Relaxed structures from a DFT study of these cases:
- TaCl5 adsorbed on a full inhibitor layer of butanethiol (bound by BuSH → C4H9S* + ½ H2; 5.9 per nm²) on bare Mo(110)
- the reaction [C4H9S]* + TaCl5 → Cl* + [C4H9S]TaCl4 at a full inhibitor layer of butanethiol (bound by BuSH → C4H9S* + ½ H2; 5.9 per nm²) on bare Mo(110)
- the reaction TaCl5 → TaCl4* + Cl* at a full inhibitor layer of butanethiol (bound by BuSH → C4H9S* + ½ H2; 5.9 per nm²) on bare Mo(110)
- TaCl5 adsorbed on a full inhibitor layer of butanethiol (bound by BuSH → C4H9S* + ½ H2; 5.9 per nm²), less one molecule per cell, on bare Mo(110)
- the reaction TaCl5 → TaCl4* + Cl* at a full inhibitor layer of butanethiol (bound by BuSH → C4H9S* + ½ H2; 5.9 per nm²), less one molecule per cell, on bare Mo(110)
- the reaction [C4H9S]* + TaCl5 → Cl* + [C4H9S]TaCl4* at a full inhibitor layer of butanethiol (bound by BuSH → C4H9S* + ½ H2; 5.9 per nm²), less one molecule per cell, on bare Mo(110)

They can include metastable forms and reference structures, such as a clean host or a free molecule. Learned potentials proposed many of the starting structures, and made any amorphous part.

A slab (C36Cl5H81Mo88S9Ta), relaxed in r2SCAN+rVV10 with the first 44 atoms held:
220
Lattice="12.9631 0 0 -6.1003 11.8623 0 0 0 32.5" pbc="T T F"
Mo 6.482 0 6
Mo 9.15 0.539 6
Mo 11.819 1.078 6
Mo 1.525 1.618 6
Mo 4.194 2.157 6
Mo 6.863 2.696 6
Mo 9.532 3.235 6
Mo -0.762 3.774 6
Mo 1.906 4.314 6
Mo 4.575 4.853 6
Mo 7.244 5.392 6
Mo -3.05 5.931 6
Mo -0.381 6.47 6
Mo 2.288 7.01 6
Mo 4.957 7.549 6
Mo 7.625 8.088 6
Mo -2.669 8.627 6
Mo 0 9.166 6
Mo 2.669 9.706 6
Mo 5.338 10.245 6
Mo -4.957 10.784 6
Mo -2.288 11.323 6
Mo 0 0 8.223
Mo 2.669 0.539 8.223
Mo 5.338 1.078 8.223
Mo 8.007 1.618 8.223
Mo 10.676 2.157 8.223
Mo 0.381 2.696 8.223
Mo 3.05 3.235 8.223
Mo 5.719 3.774 8.223
Mo 8.388 4.314 8.223
Mo -1.906 4.853 8.223
Mo 0.763 5.392 8.223
Mo 3.431 5.931 8.223
Mo 6.1 6.47 8.223
Mo 8.769 7.01 8.223
Mo -1.525 7.549 8.223
Mo 1.144 8.088 8.223
Mo 3.813 8.627 8.223
Mo 6.482 9.166 8.223
Mo -3.813 9.706 8.223
Mo -1.144 10.245 8.223
Mo 1.525 10.784 8.223
Mo 4.194 11.323 8.223
Mo 11.792 1.1 10.421
Mo 1.543 1.608 10.444
Mo 6.837 2.72 10.437
Mo 1.886 4.343 10.442
Mo -3.055 5.948 10.443
Mo 7.609 8.096 10.44
Mo -2.656 8.616 10.444
Mo 2.651 9.714 10.425
Mo 5.348 10.223 10.437
Mo -4.95 10.784 10.447
Mo -2.305 11.339 10.422
Mo 0.393 11.842 10.432
Mo 9.144 0.538 10.451
Mo 4.181 2.162 10.466
Mo 9.544 3.239 10.489
Mo -0.773 3.774 10.474
Mo 4.561 4.853 10.457
Mo 7.245 5.38 10.453
Mo -0.405 6.474 10.466
Mo 2.293 6.997 10.454
Mo 4.97 7.542 10.464
Mo 0.013 9.165 10.459
Mo 6.846 11.859 12.532
Mo 5.333 1.04 12.577
Mo 7.968 1.592 12.557
Mo 0.376 2.668 12.578
Mo 3.074 3.206 12.614
Mo 6.11 6.47 12.596
Mo 8.798 6.976 12.593
Mo 1.167 8.08 12.588
Mo 3.833 8.607 12.573
Mo -3.775 9.681 12.553
Mo -1.128 10.242 12.567
Mo 4.209 11.276 12.56
Mo 5.763 3.77 12.681
Mo 8.373 4.326 12.655
Mo -1.876 4.826 12.687
Mo 0.836 5.383 12.654
Mo 3.435 5.921 12.697
Mo -1.502 7.534 12.698
Mo 6.512 9.182 12.736
Mo 2.621 0.492 12.765
Mo 10.614 2.084 12.755
Mo 1.537 10.787 12.75
S 9.156 0.576 14.373
S 3.97 1.871 14.399
S -1.033 3.336 14.412
S 5.178 7.956 14.447
S 0.179 9.477 14.425
S -4.937 10.886 14.353
S -2.826 6.573 14.563
S 7.151 3.752 14.71
S 2.179 5.175 14.685
H 7.361 6.032 15.552
H 2.337 7.406 15.639
H -2.646 8.71 15.66
H 5.085 9.892 15.806
H 0.081 11.318 15.899
H 0.944 0.728 15.952
H 4.106 3.554 16.024
C 7.085 5.076 16.005
C -2.868 7.711 16.046
H 8.963 2.17 16.093
H -0.953 4.945 16.113
C 2.102 6.423 16.056
C 5.052 8.835 16.086
C 0.058 10.246 16.116
C -5.096 11.507 16.091
C 9.025 1.081 16.156
C 3.965 2.479 16.152
C -1.075 3.865 16.187
H 6.043 5.136 16.336
H 1.062 6.432 16.395
H -3.91 7.688 16.375
H 8.053 0.71 16.49
H 2.95 2.313 16.518
H 10.876 3.656 16.541
H 4.047 8.609 16.45
H -0.943 9.992 16.473
H 6.902 11.149 16.455
H -3.003 11.322 16.494
H 11.114 0.866 16.589
H 6.001 1.987 16.589
H 0.968 3.384 16.603
H 7.103 8.664 16.687
H 2.117 10.031 16.677
H 9.043 4.684 16.761
H 4.077 6.069 16.808
H -0.893 7.333 16.783
C -3.956 11.119 17
C 10.151 0.628 17.057
C 5.019 1.897 17.068
C -0.011 3.268 17.083
C 8.013 4.677 17.14
C -1.926 7.276 17.149
C 6.107 8.468 17.104
C 1.125 9.834 17.104
H 4.838 0.832 17.237
H -0.179 2.196 17.225
C 3.043 5.998 17.169
H -3.983 10.044 17.202
H 4.021 11.403 17.185
H 6.062 7.395 17.311
H 1.07 8.756 17.284
H 7.797 3.642 17.432
H 2.872 4.939 17.396
H -2.114 6.226 17.397
H 2.125 1.111 18.074
H 8.14 6.6 18.101
H 5.184 3.72 18.188
H 3.026 7.867 18.239
H -1.933 9.168 18.174
H 5.949 10.325 18.174
H 0.985 11.668 18.211
C 2.071 0.043 18.305
H 10.095 2.403 18.267
H 0.134 5.056 18.261
C 10.041 1.319 18.419
C 5.016 2.657 18.398
C -0.016 3.984 18.436
C 7.917 5.565 18.374
C -2.071 8.111 18.418
C 5.915 9.254 18.4
C 0.957 10.594 18.42
C 2.883 6.803 18.452
H 6.883 5.562 18.739
H 9.047 1.125 18.837
H 4.019 2.594 18.85
H 1.851 6.704 18.81
H -3.095 8.019 18.796
H 4.907 9.062 18.785
H -0.04 10.394 18.827
H -1.947 11.507 18.813
H -5.004 11.746 18.778
H -1.01 3.89 18.89
H 12.106 1.001 19.01
H 7.053 2.187 18.972
H 2.037 3.546 18.976
H 9.888 5.102 19.148
H 7.957 9.109 19.12
H 3.012 10.376 19.082
H 4.883 6.475 19.217
H -0.059 7.809 19.163
C -2.931 11.536 19.285
C 11.101 0.887 19.422
C 6.048 2.166 19.402
C 1.037 3.475 19.411
C 8.85 5.116 19.49
C 3.846 6.365 19.546
C -1.091 7.707 19.51
C 6.939 8.934 19.478
C 2 10.252 19.474
H 5.842 1.144 19.725
H 0.866 2.433 19.686
H -3.107 10.553 19.727
H 4.879 11.702 19.708
H 8.6 4.107 19.829
H 3.692 5.316 19.811
H -1.241 6.666 19.808
H 6.877 7.89 19.793
H 1.897 9.22 19.815
H 3.238 0.435 20.07
H 11.051 1.484 20.334
H 6.051 2.791 20.296
H 1.037 4.058 20.333
H 1.898 10.898 20.348
H 8.796 5.783 20.353
H -1.209 8.329 20.399
H 6.797 9.556 20.362
H 3.723 6.96 20.453
Cl 0.882 0.087 21.815
Cl -0.896 10.974 21.923
Cl -3.577 9.182 22.173
Cl 3.535 1.86 22.358
Ta -3.079 11.441 22.566
Cl -3.152 11.365 24.805

A slab (C36Cl5H81Mo88S9Ta), relaxed in r2SCAN+rVV10 with the first 44 atoms held:
220
Lattice="12.9631 0 0 -6.1003 11.8623 0 0 0 32.5" pbc="T T F"
Mo 6.482 0 6
Mo 9.15 0.539 6
Mo 11.819 1.078 6
Mo 1.525 1.618 6
Mo 4.194 2.157 6
Mo 6.863 2.696 6
Mo 9.532 3.235 6
Mo -0.762 3.774 6
Mo 1.906 4.314 6
Mo 4.575 4.853 6
Mo 7.244 5.392 6
Mo -3.05 5.931 6
Mo -0.381 6.47 6
Mo 2.288 7.01 6
Mo 4.957 7.549 6
Mo 7.625 8.088 6
Mo -2.669 8.627 6
Mo 0 9.166 6
Mo 2.669 9.706 6
Mo 5.338 10.245 6
Mo -4.957 10.784 6
Mo -2.288 11.323 6
Mo 0 0 8.223
Mo 2.669 0.539 8.223
Mo 5.338 1.078 8.223
Mo 8.007 1.618 8.223
Mo 10.676 2.157 8.223
Mo 0.381 2.696 8.223
Mo 3.05 3.235 8.223
Mo 5.719 3.774 8.223
Mo 8.388 4.314 8.223
Mo -1.906 4.853 8.223
Mo 0.763 5.392 8.223
Mo 3.431 5.931 8.223
Mo 6.1 6.47 8.223
Mo 8.769 7.01 8.223
Mo -1.525 7.549 8.223
Mo 1.144 8.088 8.223
Mo 3.813 8.627 8.223
Mo 6.482 9.166 8.223
Mo -3.813 9.706 8.223
Mo -1.144 10.245 8.223
Mo 1.525 10.784 8.223
Mo 4.194 11.323 8.223
Mo 11.793 1.099 10.42
Mo 1.542 1.61 10.446
Mo 6.838 2.72 10.438
Mo 1.886 4.344 10.442
Mo -3.055 5.95 10.441
Mo 7.609 8.095 10.441
Mo -2.657 8.617 10.445
Mo 2.652 9.714 10.425
Mo 5.349 10.223 10.437
Mo -4.949 10.784 10.448
Mo -2.306 11.34 10.423
Mo 0.393 11.842 10.433
Mo 9.146 0.539 10.45
Mo 4.18 2.162 10.467
Mo 9.544 3.239 10.484
Mo -0.774 3.775 10.474
Mo 4.561 4.852 10.459
Mo 7.244 5.38 10.456
Mo -0.404 6.476 10.463
Mo 2.293 6.998 10.455
Mo 4.97 7.541 10.463
Mo 0.013 9.165 10.459
Mo 6.848 11.858 12.534
Mo 5.335 1.036 12.574
Mo 7.975 1.591 12.556
Mo 0.375 2.667 12.58
Mo 3.07 3.207 12.616
Mo 6.11 6.469 12.595
Mo 8.804 6.973 12.601
Mo 1.167 8.081 12.589
Mo 3.833 8.606 12.573
Mo -3.774 9.682 12.555
Mo -1.126 10.24 12.569
Mo 4.211 11.278 12.56
Mo 5.764 3.764 12.689
Mo 8.378 4.328 12.651
Mo -1.874 4.823 12.672
Mo 0.833 5.384 12.653
Mo 3.437 5.919 12.699
Mo -1.504 7.529 12.698
Mo 6.513 9.18 12.737
Mo 1.541 10.788 12.748
Mo 2.627 0.494 12.768
Mo 10.62 2.085 12.758
S 9.163 0.582 14.375
S 3.988 1.889 14.4
S -1.042 3.348 14.414
S 5.175 7.952 14.447
S 0.188 9.486 14.427
S -4.931 10.895 14.357
S -2.822 6.598 14.585
S 7.165 3.762 14.711
S 2.18 5.169 14.678
H 7.385 6.044 15.546
H 2.292 7.398 15.646
H -2.62 8.762 15.644
H 5.061 9.891 15.802
H 0.94 0.746 15.941
H 0.092 11.329 15.901
H 4.141 3.578 16.014
C 7.098 5.092 16.001
C -2.869 7.773 16.039
H 8.89 2.143 16.114
C 3.982 2.507 16.149
C 2.086 6.406 16.058
C 5.041 8.834 16.085
C 0.059 10.257 16.117
C -5.101 11.527 16.089
C 9.001 1.058 16.163
C -1.154 3.797 16.209
H -1.165 4.886 16.179
H 6.054 5.16 16.324
H 1.048 6.383 16.405
H -3.916 7.779 16.353
H 4.039 8.595 16.45
H 6.895 11.17 16.45
H 8.045 0.64 16.486
H 2.96 2.361 16.51
H 10.831 3.453 16.548
H -0.947 10.011 16.465
H -3.01 11.342 16.503
H 11.095 0.925 16.613
H 6.007 1.993 16.604
H 0.934 3.503 16.597
H 7.094 8.691 16.683
H 2.112 10.025 16.698
H 9.047 4.677 16.768
H 4.076 6.108 16.798
H -0.913 7.35 16.802
C -3.965 11.146 17.008
C 10.138 0.64 17.068
C 5.021 1.915 17.076
C -0.025 3.293 17.085
C 8.016 4.69 17.143
C 6.102 8.481 17.101
C 1.114 9.834 17.114
H 4.826 0.853 17.247
H -0.091 2.208 17.213
C 3.046 6.003 17.164
C -1.951 7.324 17.157
H -3.995 10.074 17.221
H 4.054 11.413 17.178
H 6.072 7.408 17.311
H 1.049 8.756 17.289
H 7.781 3.663 17.446
H 2.909 4.938 17.384
H -2.169 6.28 17.407
H 2.127 1.15 18.062
H 8.174 6.622 18.082
H 5.197 3.741 18.189
H 2.983 7.863 18.249
H -1.922 9.218 18.181
H 5.928 10.338 18.17
H 0.967 11.666 18.228
C 2.059 0.085 18.303
H 9.982 2.39 18.308
H 0 5.067 18.294
C 9.988 1.302 18.44
C 5.015 2.68 18.402
C 7.929 5.594 18.366
C -2.085 8.164 18.424
C 5.899 9.267 18.396
C 0.939 10.59 18.432
C -0.077 3.984 18.45
C 2.866 6.794 18.454
H 6.893 5.616 18.724
H 4.013 2.63 18.846
H 1.837 6.665 18.81
H -3.114 8.095 18.796
H 4.891 9.069 18.778
H -0.059 10.389 18.834
H -1.967 11.54 18.831
H -5.022 11.803 18.771
H 9.006 1.047 18.853
H -1.061 3.814 18.904
H 12.067 1.094 19.031
H 7.044 2.196 18.994
H 2.002 3.663 18.973
H 7.938 9.145 19.127
H 2.992 10.375 19.102
H 9.885 5.095 19.157
H 4.875 6.508 19.215
H -0.086 7.808 19.179
C -2.954 11.577 19.295
C 11.07 0.911 19.437
C 6.035 2.182 19.415
C 1.011 3.528 19.412
C 8.845 5.14 19.494
C 3.842 6.372 19.543
C -1.122 7.738 19.522
C 6.921 8.954 19.479
C 1.978 10.245 19.489
H 5.818 1.161 19.736
H 0.904 2.474 19.675
H -3.139 10.596 19.739
H 4.909 11.716 19.701
H 8.569 4.143 19.846
H 3.712 5.318 19.804
H -1.303 6.704 19.825
H 6.871 7.909 19.789
H 1.877 9.209 19.821
H 3.211 0.477 20.077
H 6.035 2.807 20.31
H 0.982 4.098 20.343
H 8.803 5.821 20.346
H 10.982 1.485 20.362
H -1.225 8.367 20.408
H 6.765 9.571 20.365
H 1.87 10.884 20.367
H 3.705 6.959 20.453
Cl 0.851 0.128 21.82
Cl -0.931 11.016 21.944
Cl -3.609 9.225 22.191
Cl 3.5 1.901 22.372
Ta -3.114 11.484 22.582
Cl -3.194 11.412 24.82

A slab (C36H81Mo88S9), relaxed in r2SCAN+rVV10 with the first 44 atoms held:
214
Lattice="12.9631 0 0 -6.1003 11.8623 0 0 0 27.5" pbc="T T F"
Mo 6.482 0 6
Mo 9.15 0.539 6
Mo 11.819 1.078 6
Mo 1.525 1.618 6
Mo 4.194 2.157 6
Mo 6.863 2.696 6
Mo 9.532 3.235 6
Mo -0.762 3.774 6
Mo 1.906 4.314 6
Mo 4.575 4.853 6
Mo 7.244 5.392 6
Mo -3.05 5.931 6
Mo -0.381 6.47 6
Mo 2.288 7.01 6
Mo 4.957 7.549 6
Mo 7.625 8.088 6
Mo -2.669 8.627 6
Mo 0 9.166 6
Mo 2.669 9.706 6
Mo 5.338 10.245 6
Mo -4.957 10.784 6
Mo -2.288 11.323 6
Mo 0 0 8.223
Mo 2.669 0.539 8.223
Mo 5.338 1.078 8.223
Mo 8.007 1.618 8.223
Mo 10.676 2.157 8.223
Mo 0.381 2.696 8.223
Mo 3.05 3.235 8.223
Mo 5.719 3.774 8.223
Mo 8.388 4.314 8.223
Mo -1.906 4.853 8.223
Mo 0.763 5.392 8.223
Mo 3.431 5.931 8.223
Mo 6.1 6.47 8.223
Mo 8.769 7.01 8.223
Mo -1.525 7.549 8.223
Mo 1.144 8.088 8.223
Mo 3.813 8.627 8.223
Mo 6.482 9.166 8.223
Mo -3.813 9.706 8.223
Mo -1.144 10.245 8.223
Mo 1.525 10.784 8.223
Mo 4.194 11.323 8.223
Mo 11.79 1.093 10.415
Mo 6.854 2.716 10.437
Mo 1.885 4.343 10.427
Mo 4.569 4.84 10.412
Mo 9.899 5.938 10.445
Mo 2.279 7.02 10.442
Mo 7.601 8.089 10.445
Mo -2.671 8.629 10.44
Mo -0.017 9.199 10.413
Mo 2.664 9.7 10.441
Mo -4.944 10.786 10.435
Mo 6.486 0.013 10.478
Mo 9.154 0.534 10.456
Mo 1.546 1.617 10.458
Mo 4.182 2.163 10.463
Mo 9.562 3.245 10.497
Mo -0.755 3.764 10.45
Mo 7.244 5.372 10.458
Mo -0.397 6.46 10.489
Mo 4.958 7.544 10.502
Mo 5.337 10.202 10.451
Mo -2.287 11.343 10.472
Mo 0.407 2.719 12.549
Mo 6.844 11.848 12.509
Mo 5.417 1.029 12.636
Mo 8.079 1.611 12.583
Mo 3.112 3.218 12.612
Mo 3.421 5.813 12.559
Mo 6.097 6.44 12.624
Mo 8.755 6.989 12.567
Mo -1.464 7.637 12.64
Mo 1.129 8.113 12.566
Mo -3.767 9.71 12.562
Mo -1.163 10.215 12.633
Mo 4.201 11.27 12.588
Mo 10.723 2.164 12.743
Mo 5.769 3.744 12.672
Mo 8.353 4.285 12.679
Mo -1.937 4.884 12.75
Mo 0.79 5.39 12.672
Mo 3.835 8.541 12.747
Mo 6.545 9.221 12.703
Mo 1.545 10.74 12.666
Mo 2.585 0.547 12.785
S 2.247 7.007 14.338
S 9.443 0.71 14.396
S -2.721 6.514 14.369
S -4.978 10.975 14.406
S -0.944 3.487 14.458
S 5.475 7.984 14.467
S -0.117 11.354 14.493
S 3.546 1.99 14.617
S 7.117 3.527 14.696
H 1.595 2.849 15.781
H 7.458 5.654 15.833
H 0.629 0.921 15.86
H -2.016 11.163 15.944
H 10.298 3.912 16.039
H 2.254 8.735 15.965
H 6.287 11.509 16.002
C -5.603 11.712 16.012
H 10.837 2.24 16.09
C 2.583 2.526 16.118
C 11.178 3.27 16.099
C 6.913 4.741 16.089
H 5.851 4.991 16.143
C 2.31 7.647 16.083
C 5.585 8.776 16.141
H 6.39 9.5 16.066
H 1.948 11.748 16.064
C 8.87 0.598 16.158
C -2.69 6.496 16.208
H 4.64 9.316 16.213
C -0.945 11.18 16.161
H 3.275 4.553 16.283
H -3.493 8.495 16.265
H 8.438 1.582 16.357
H 0.24 7.224 16.439
H 9.418 5.886 16.51
H -1.773 5.985 16.506
H 3.293 7.374 16.472
H -0.647 10.2 16.541
H 5.37 1.401 16.608
H -1.795 8.379 16.664
H 2.484 1.641 16.751
C -2.761 7.885 16.807
C 3.31 3.626 16.87
H 4.371 3.367 16.965
C 1.201 7.111 16.955
H 4.11 11.021 17.049
C 5.537 0.442 17.11
H 1.352 6.037 17.108
H 8.432 3.72 17.221
H -0.395 4.503 17.201
H -3.85 11.348 17.192
C 9.822 0.16 17.254
H 6.604 0.395 17.327
H 10.692 0.819 17.319
C -0.926 3.55 17.311
H 5.181 6.962 17.252
H 6.835 7.518 17.346
C 5.797 7.864 17.329
C -4.933 11.221 17.277
H -0.154 2.778 17.39
C 7.405 4.077 17.368
H -5.099 10.144 17.405
H 6.806 3.178 17.55
H 1.66 4.098 18.178
H 0.735 8.831 18.162
H 3.711 0.52 18.256
C 2.72 3.841 18.263
C -3.112 7.816 18.299
C 1.162 7.831 18.304
C 4.784 0.391 18.436
H 0.894 1.176 18.384
H 8.054 5.817 18.436
H 8.763 7.769 18.408
C 0.629 0.118 18.49
H 12.499 0.08 18.463
H 10.484 2.724 18.545
H 3.419 5.878 18.53
C 9.087 0.169 18.6
C -1.778 3.566 18.579
H 10.562 4.468 18.575
C 7.363 4.985 18.59
C 5.461 8.622 18.613
H 4.391 8.867 18.594
H 5.983 9.586 18.595
H 2.216 11.251 18.59
H 8.551 1.12 18.699
H 6.371 5.435 18.67
H -2.732 6.88 18.725
H 2.186 7.991 18.664
H -2.939 9.929 18.683
H 2.756 2.894 18.816
H -1.197 11.262 18.882
H 5.173 2.446 19.006
H -0.604 6.766 18.978
H -1.482 9.016 19.047
C 3.451 4.916 19.052
C -2.573 8.99 19.092
H 4.503 4.65 19.184
C 5.264 1.442 19.425
C 0.382 7.053 19.353
H 0.916 6.136 19.608
H 6.315 1.284 19.676
H 8.674 3.774 19.829
H 4.45 10.906 19.754
C -4.984 11.47 19.839
C 3.894 11.844 19.81
H 10.723 0.793 19.883
H -0.375 2.576 19.902
C -0.966 3.494 19.865
H -0.275 4.334 19.945
C 7.706 4.276 19.894
C 5.798 7.89 19.904
H 3.02 5.06 20.046
H 5.246 6.952 19.988
H 6.864 7.651 19.955
H -5.203 10.406 19.963
H -3.906 11.599 19.952
H 6.96 3.519 20.14
H -2.867 8.943 20.143
H 0.239 7.627 20.271
H 4.689 1.415 20.354
H 0.629 0.145 20.656
H -1.614 3.511 20.745
H 7.752 4.98 20.728
H 3.316 11.834 20.736
H 5.552 8.501 20.775

A slab (C36Cl5H81Mo88S9Ta), relaxed in r2SCAN+rVV10 with the first 44 atoms held:
220
Lattice="12.9631 0 0 -6.1003 11.8623 0 0 0 32.5" pbc="T T F"
Mo 6.482 0 6
Mo 9.15 0.539 6
Mo 11.819 1.078 6
Mo 1.525 1.618 6
Mo 4.194 2.157 6
Mo 6.863 2.696 6
Mo 9.532 3.235 6
Mo -0.762 3.774 6
Mo 1.906 4.314 6
Mo 4.575 4.853 6
Mo 7.244 5.392 6
Mo -3.05 5.931 6
Mo -0.381 6.47 6
Mo 2.288 7.01 6
Mo 4.957 7.549 6
Mo 7.625 8.088 6
Mo -2.669 8.627 6
Mo 0 9.166 6
Mo 2.669 9.706 6
Mo 5.338 10.245 6
Mo -4.957 10.784 6
Mo -2.288 11.323 6
Mo 0 0 8.223
Mo 2.669 0.539 8.223
Mo 5.338 1.078 8.223
Mo 8.007 1.618 8.223
Mo 10.676 2.157 8.223
Mo 0.381 2.696 8.223
Mo 3.05 3.235 8.223
Mo 5.719 3.774 8.223
Mo 8.388 4.314 8.223
Mo -1.906 4.853 8.223
Mo 0.763 5.392 8.223
Mo 3.431 5.931 8.223
Mo 6.1 6.47 8.223
Mo 8.769 7.01 8.223
Mo -1.525 7.549 8.223
Mo 1.144 8.088 8.223
Mo 3.813 8.627 8.223
Mo 6.482 9.166 8.223
Mo -3.813 9.706 8.223
Mo -1.144 10.245 8.223
Mo 1.525 10.784 8.223
Mo 4.194 11.323 8.223
Mo 9.15 0.536 10.414
Mo 11.795 1.109 10.393
Mo 6.848 2.711 10.423
Mo 1.896 4.327 10.443
Mo 4.537 4.861 10.415
Mo 7.255 5.378 10.435
Mo -3.049 5.934 10.447
Mo -0.387 6.465 10.449
Mo 4.978 7.56 10.443
Mo 7.613 8.105 10.407
Mo -2.65 8.632 10.429
Mo 5.354 10.214 10.437
Mo -4.943 10.781 10.438
Mo 6.472 0.001 10.515
Mo 1.552 1.623 10.469
Mo 4.175 2.135 10.452
Mo 9.534 3.244 10.543
Mo -0.759 3.775 10.479
Mo 2.301 7.017 10.466
Mo 0.005 9.179 10.491
Mo 2.647 9.716 10.458
Mo -2.267 11.337 10.495
Mo 5.732 3.752 12.526
Mo 3.499 5.942 12.547
Mo 8.781 7.021 12.515
Mo -3.784 9.674 12.514
Mo 4.284 11.319 12.511
Mo 6.866 11.845 12.514
Mo 0.346 2.66 12.554
Mo 6.099 6.471 12.555
Mo -1.488 7.532 12.649
Mo 5.35 1.023 12.662
Mo 7.999 1.629 12.686
Mo 10.664 2.094 12.704
Mo 3.066 3.212 12.688
Mo 0.783 5.462 12.726
Mo 1.156 7.996 12.675
Mo 3.893 8.607 12.692
Mo -1.136 10.244 12.742
Mo 1.613 10.825 12.694
Mo 2.569 0.542 12.763
Mo 8.349 4.372 12.755
Mo -1.84 4.865 12.805
Mo 6.531 9.191 12.756
S 9.282 0.448 14.39
S 7.014 3.152 14.423
Cl 2.446 4.831 14.442
S 9.43 5.8 14.42
S -5.104 10.745 14.38
S -1.107 3.239 14.478
S 5.376 7.811 14.461
Cl 2.19 9.18 14.582
S 3.337 1.893 14.674
S -0.378 11.533 14.702
Cl -1.745 8.643 14.799
Ta 0.408 7.503 15.335
H 1.306 2.74 15.748
H 9.91 2.772 15.746
H -2.508 11.782 15.847
H 0.241 0.521 15.917
H 6.057 10.983 15.9
H 6.041 4.601 16.01
H 7.705 5.733 16.007
C 7.099 11.297 15.993
H 7.647 0.34 16.074
C 2.204 2.236 16.111
H 5.328 2.993 16.051
C 10.881 3.155 16.052
C 6.274 3.535 16.085
C 8.776 5.877 16.145
C 8.729 0.454 16.168
C 5.285 8.33 16.243
C -1.539 11.397 16.151
H 10.78 4.204 16.291
H 4.27 8.715 16.349
H 5.994 9.149 16.322
H -1.638 10.34 16.365
H 1.928 1.25 16.483
H 8.943 1.466 16.505
Cl -0.883 5.973 16.565
H -2.874 7.509 16.594
H 8.399 7.938 16.628
H 9.185 5.013 16.662
S 2.269 6.665 16.671
H 3.168 4.009 16.904
C 9.111 7.151 16.895
H 2.789 10.316 16.958
H 4.291 11.24 17.055
C 3.203 11.309 17.145
H 5.245 1.29 17.191
H 11.291 1.363 17.187
C 11.504 2.435 17.228
H -0.373 2.542 17.192
C 2.887 3.003 17.23
H 8.119 3.532 17.201
H 4.84 6.468 17.217
H 6.561 6.867 17.177
Cl 0.308 9.134 17.159
C 7.085 3.205 17.321
C 5.563 7.285 17.304
H 7.72 9.708 17.309
C -5.206 10.8 17.264
H -4.143 11.06 17.267
C 5.134 0.22 17.369
H 7.116 2.126 17.478
H 3.805 2.485 17.514
H 0.033 11.682 17.545
H 1.128 3.735 18.211
H 0.222 0.63 18.384
H 6.416 4.95 18.373
C 9.163 6.919 18.403
C 2.135 7.077 18.449
H 5.995 11.136 18.437
H 3.337 0.503 18.527
H 9.889 3.02 18.525
C 10.984 3.043 18.534
C 1.988 3.104 18.457
H -1.698 4.103 18.55
H 2.188 8.164 18.529
C 7.056 11.405 18.478
H 7.833 0.029 18.597
C 6.486 3.875 18.554
H 9.749 6.012 18.591
C -1.806 11.84 18.619
C 2.819 11.767 18.557
H 9.34 0.9 18.73
H 1.591 2.11 18.692
H 5.456 3.528 18.688
C 5.445 7.965 18.672
H 4.486 8.488 18.706
H 6.211 8.745 18.741
H -2.039 10.772 18.683
H 8.161 6.725 18.799
H -2.11 8.199 18.807
H 3.05 6.662 18.874
H 0.029 7.045 18.859
H -3.662 9.024 18.901
H 0.81 5.498 19.085
C -3.15 8.089 19.127
C 0.937 6.573 19.232
H 3.17 4.614 19.465
H 2.764 9.853 19.574
C 2.709 3.648 19.681
H 4.324 10.672 19.692
C 3.243 10.829 19.677
H 11.24 1.306 19.824
H 5.31 1.466 19.832
C 11.493 2.369 19.801
C 7.294 3.622 19.819
H 8.278 4.094 19.754
H 4.864 6.208 19.823
C -5.336 11.006 19.831
C 5.007 0.417 19.891
H -0.384 2.452 19.883
C 5.555 7.052 19.886
H -4.277 11.261 19.908
H 7.449 2.553 19.984
H 3.499 2.965 20.003
H 6.558 6.637 20.002
H 7.535 9.933 20.013
H -0.19 11.683 20.05
H -3.165 7.956 20.212
H 2.026 3.788 20.522
H 2.955 11.236 20.65
H -5.863 11.524 20.636
H 11.057 2.833 20.688
H 6.79 4.027 20.699
C 1.086 6.869 20.721
H 4.372 0.302 20.771
H 5.321 7.603 20.8
H 1.153 7.954 20.869
H 2.029 6.448 21.092
H -1.028 6.724 21.166
H -0.14 5.222 21.41
C -0.082 6.308 21.521
H 0.006 6.532 22.586
